Relaxed structures: P6/mmm TaB2(10-11) on Fm-3m Cu(111)

5 cells of TaB2(10-11) on 12 of Cu(111), with [4-51-3] along [1-21]; the film is strained by +2.8% and −1.7% in the plane and +0.2% along its normal. The learned potential PET-MAD placed the film on the substrate, for up to three pairs of terminations. DFT then relaxed up to 6 Å on each side of the interface, with the rest of the substrate held and the rest of the film rigid, and the same atoms of each slab alone.

The interface (60 B, 72 Cu and 30 Ta atoms), relaxed in r2SCAN+rVV10:
162
Lattice="0 8.7432 0 -7.5718 -4.3716 0 0 0 38.4" pbc="T T F"
Cu -5.047 -1.462 7.681
Cu -6.309 0.724 7.681
Cu -3.785 0.724 7.681
Cu -1.261 0.724 7.681
Cu -5.047 2.909 7.681
Cu -2.523 2.909 7.681
Cu 0.001 2.909 7.681
Cu -6.309 5.095 7.681
Cu -3.785 5.095 7.681
Cu -1.261 5.095 7.681
Cu -2.523 7.281 7.681
Cu 0.001 7.281 7.681
Cu -6.31 -0.734 9.709
Cu -3.786 -0.734 9.709
Cu -5.048 1.452 9.709
Cu -2.524 1.452 9.709
Cu 0 1.452 9.709
Cu -6.31 3.638 9.709
Cu -3.786 3.638 9.709
Cu -1.262 3.638 9.709
Cu -5.048 5.823 9.709
Cu -2.524 5.823 9.709
Cu 0 5.823 9.709
Cu -1.262 8.009 9.709
Cu -7.567 -4.369 11.741
Cu -6.305 -2.184 11.741
Cu -3.781 -2.184 11.741
Cu -7.567 0.002 11.741
Cu -5.043 0.002 11.741
Cu -2.519 0.002 11.741
Cu -6.305 2.188 11.741
Cu -3.781 2.188 11.741
Cu -1.257 2.188 11.741
Cu -5.043 4.374 11.741
Cu -2.519 4.374 11.741
Cu -1.257 6.559 11.741
Cu -3.789 0.737 13.742
Cu -7.568 -1.474 13.795
Cu -5.049 -1.456 13.764
Cu -6.313 0.725 13.789
Cu -1.236 0.711 13.806
Cu -7.55 2.908 13.827
Cu -5.041 2.929 13.789
Cu -2.52 2.925 13.764
Cu -6.298 5.094 13.805
Cu -3.763 5.115 13.795
Cu -1.244 5.103 13.805
Cu -2.49 7.282 13.806
Cu -3.775 -0.705 15.743
Cu -2.532 1.449 15.744
Cu -5.012 -2.88 15.819
Cu -6.314 -0.747 15.822
Cu -5.054 1.47 15.791
Cu -1.266 3.608 15.82
Cu -3.764 3.668 15.822
Cu -7.534 -2.944 15.892
Cu -7.556 1.43 15.906
Cu -6.271 3.657 15.906
Cu -2.472 5.823 15.891
Cu -1.194 7.984 15.929
Cu -3.728 -2.038 17.805
Cu -5.075 0.031 17.789
Cu -2.565 0.033 17.755
Cu -1.353 2.076 17.806
Cu -3.818 2.209 17.79
Cu -6.272 -2.16 17.944
Cu -6.282 2.181 17.929
Cu -0.053 4.238 17.895
Cu -2.518 4.342 17.944
Cu -4.949 4.501 17.894
Cu -7.51 4.39 18.144
Cu -1.237 6.512 18.144
B -4.195 -0.783 19.645
B -2.67 1.86 19.646
B -7.245 2.739 19.709
B -1.168 4.504 19.693
B -5.735 5.337 19.693
Ta -1.8 -0.404 20.201
Ta -6.321 0.464 20.157
Ta -0.275 2.225 20.178
Ta -4.812 3.077 20.157
Ta -3.315 5.704 20.178
B -5.46 -1.801 20.307
B -3.928 0.824 20.273
B -2.421 3.464 20.308
B -6.985 4.33 20.366
B -0.921 6.09 20.366
B -6.461 -1.212 21.809
B -0.41 0.541 21.829
B -4.941 1.409 21.799
B -3.431 4.036 21.81
B -1.924 6.663 21.829
Ta -4.087 -0.831 22.143
Ta -2.574 1.79 22.143
Ta -7.104 2.658 22.159
Ta -1.056 4.41 22.152
Ta -5.597 5.287 22.152
B -1.669 -0.48 22.52
B -6.208 0.392 22.498
B -0.155 2.144 22.51
B -4.694 3.015 22.498
B -3.184 5.64 22.51
B -2.683 0.106 23.879
B -7.222 0.975 23.881
B -1.168 2.725 23.879
B -5.706 3.602 23.881
B -4.194 6.227 23.879
Ta -6.325 -1.289 24.244
Ta -4.816 1.337 24.242
Ta -3.296 3.957 24.244
Ta -0.265 0.458 24.252
Ta -1.78 6.579 24.252
B -3.932 -0.922 24.575
B -2.418 1.701 24.575
B -6.961 2.576 24.575
B -0.903 4.324 24.575
B -5.447 5.199 24.575
B -6.44 -2.971 25.963
B -4.926 -0.349 25.963
B -3.411 2.274 25.963
B -1.897 4.897 25.963
B -0.383 7.52 25.963
Ta -2.513 0.008 26.31
Ta -7.057 0.882 26.31
Ta -0.999 2.631 26.31
Ta -5.542 3.505 26.31
Ta -4.028 6.128 26.31
B -6.171 -1.378 26.655
B -0.113 0.37 26.655
B -4.656 1.245 26.655
B -3.142 3.868 26.655
B -1.627 6.49 26.655
B -7.179 -0.797 28.039
B -1.122 0.952 28.039
B -5.665 1.826 28.039
B -4.151 4.449 28.039
B -2.636 7.072 28.039
Ta -6.282 -3.063 28.372
Ta -4.767 -0.44 28.372
Ta -3.253 2.183 28.372
Ta -1.739 4.806 28.372
Ta -0.224 7.429 28.372
B -2.397 -0.059 28.725
B -6.941 0.815 28.725
B -0.883 2.564 28.725
B -5.426 3.438 28.725
B -3.912 6.061 28.725
B -4.888 -2.118 30.388
Ta -7.028 -0.883 30.361
B -3.374 0.505 30.388
Ta -0.97 0.865 30.361
Ta -5.513 1.74 30.361
B -1.859 3.128 30.388
B -6.402 4.003 30.388
Ta -3.999 4.363 30.361
B -0.345 5.751 30.388
Ta -2.485 6.986 30.361
B -6.216 -3.1 30.763
B -4.702 -0.477 30.763
B -3.188 2.146 30.763
B -1.673 4.769 30.763
B -0.159 7.392 30.763

The strained slab of P6/mmm TaB2(10-11) alone (60 B and 30 Ta atoms), relaxed in r2SCAN+rVV10:
90
Lattice="0 8.7432 0 -7.5718 -4.3716 0 0 0 24" pbc="T T F"
B -4.08 -0.835 6.481
B -2.566 1.788 6.481
B -7.109 2.663 6.481
B -1.051 4.412 6.481
B -5.595 5.286 6.481
B -5.394 -1.825 6.782
B -3.879 0.798 6.782
B -2.365 3.421 6.781
B -6.908 4.295 6.782
B -0.851 6.044 6.783
Ta -1.731 -0.442 6.901
Ta -6.274 0.432 6.901
Ta -0.217 2.181 6.901
Ta -4.76 3.055 6.901
Ta -3.245 5.678 6.901
B -6.388 -1.251 8.548
B -0.331 0.498 8.548
B -4.874 1.372 8.548
B -3.36 3.995 8.548
B -1.845 6.618 8.548
Ta -4.012 -0.874 8.897
Ta -2.498 1.749 8.897
Ta -7.041 2.623 8.897
Ta -0.984 4.372 8.897
Ta -5.527 5.246 8.897
B -1.615 -0.509 9.213
B -6.158 0.365 9.213
B -0.101 2.114 9.213
B -4.644 2.988 9.213
B -3.129 5.611 9.213
B -2.632 0.078 10.61
B -7.175 0.952 10.61
B -1.118 2.701 10.61
B -5.661 3.575 10.61
B -4.146 6.198 10.61
Ta -6.297 -1.303 10.968
Ta -0.24 0.445 10.968
Ta -4.783 1.32 10.968
Ta -3.269 3.943 10.968
Ta -1.754 6.566 10.968
B -3.884 -0.948 11.306
B -2.37 1.675 11.306
B -6.913 2.549 11.306
B -0.855 4.298 11.306
B -5.398 5.172 11.306
B -6.392 -2.998 12.695
B -4.878 -0.375 12.695
B -3.363 2.248 12.695
B -1.849 4.871 12.695
B -0.334 7.494 12.695
Ta -2.465 -0.018 13.041
Ta -7.008 0.856 13.041
Ta -0.951 2.605 13.041
Ta -5.494 3.479 13.041
Ta -3.98 6.102 13.041
B -6.122 -1.404 13.386
B -0.065 0.344 13.386
B -4.608 1.219 13.386
B -3.094 3.841 13.386
B -1.579 6.464 13.386
B -7.131 -0.823 14.771
B -1.074 0.926 14.771
B -5.617 1.8 14.771
B -4.103 4.423 14.771
B -2.588 7.046 14.771
Ta -6.234 -3.089 15.104
Ta -4.719 -0.466 15.104
Ta -3.205 2.157 15.104
Ta -1.69 4.78 15.104
Ta -0.176 7.403 15.104
B -2.349 -0.085 15.456
B -6.892 0.789 15.456
B -0.835 2.538 15.456
B -5.378 3.412 15.456
B -3.864 6.035 15.456
B -4.84 -2.144 17.119
Ta -6.979 -0.909 17.093
B -3.326 0.479 17.119
Ta -0.922 0.839 17.093
Ta -5.465 1.714 17.093
B -1.811 3.102 17.119
B -6.354 3.977 17.119
Ta -3.951 4.337 17.093
B -0.297 5.725 17.119
Ta -2.436 6.959 17.093
B -6.168 -3.126 17.495
B -4.654 -0.503 17.495
B -3.139 2.12 17.495
B -1.625 4.743 17.495
B -0.111 7.366 17.495
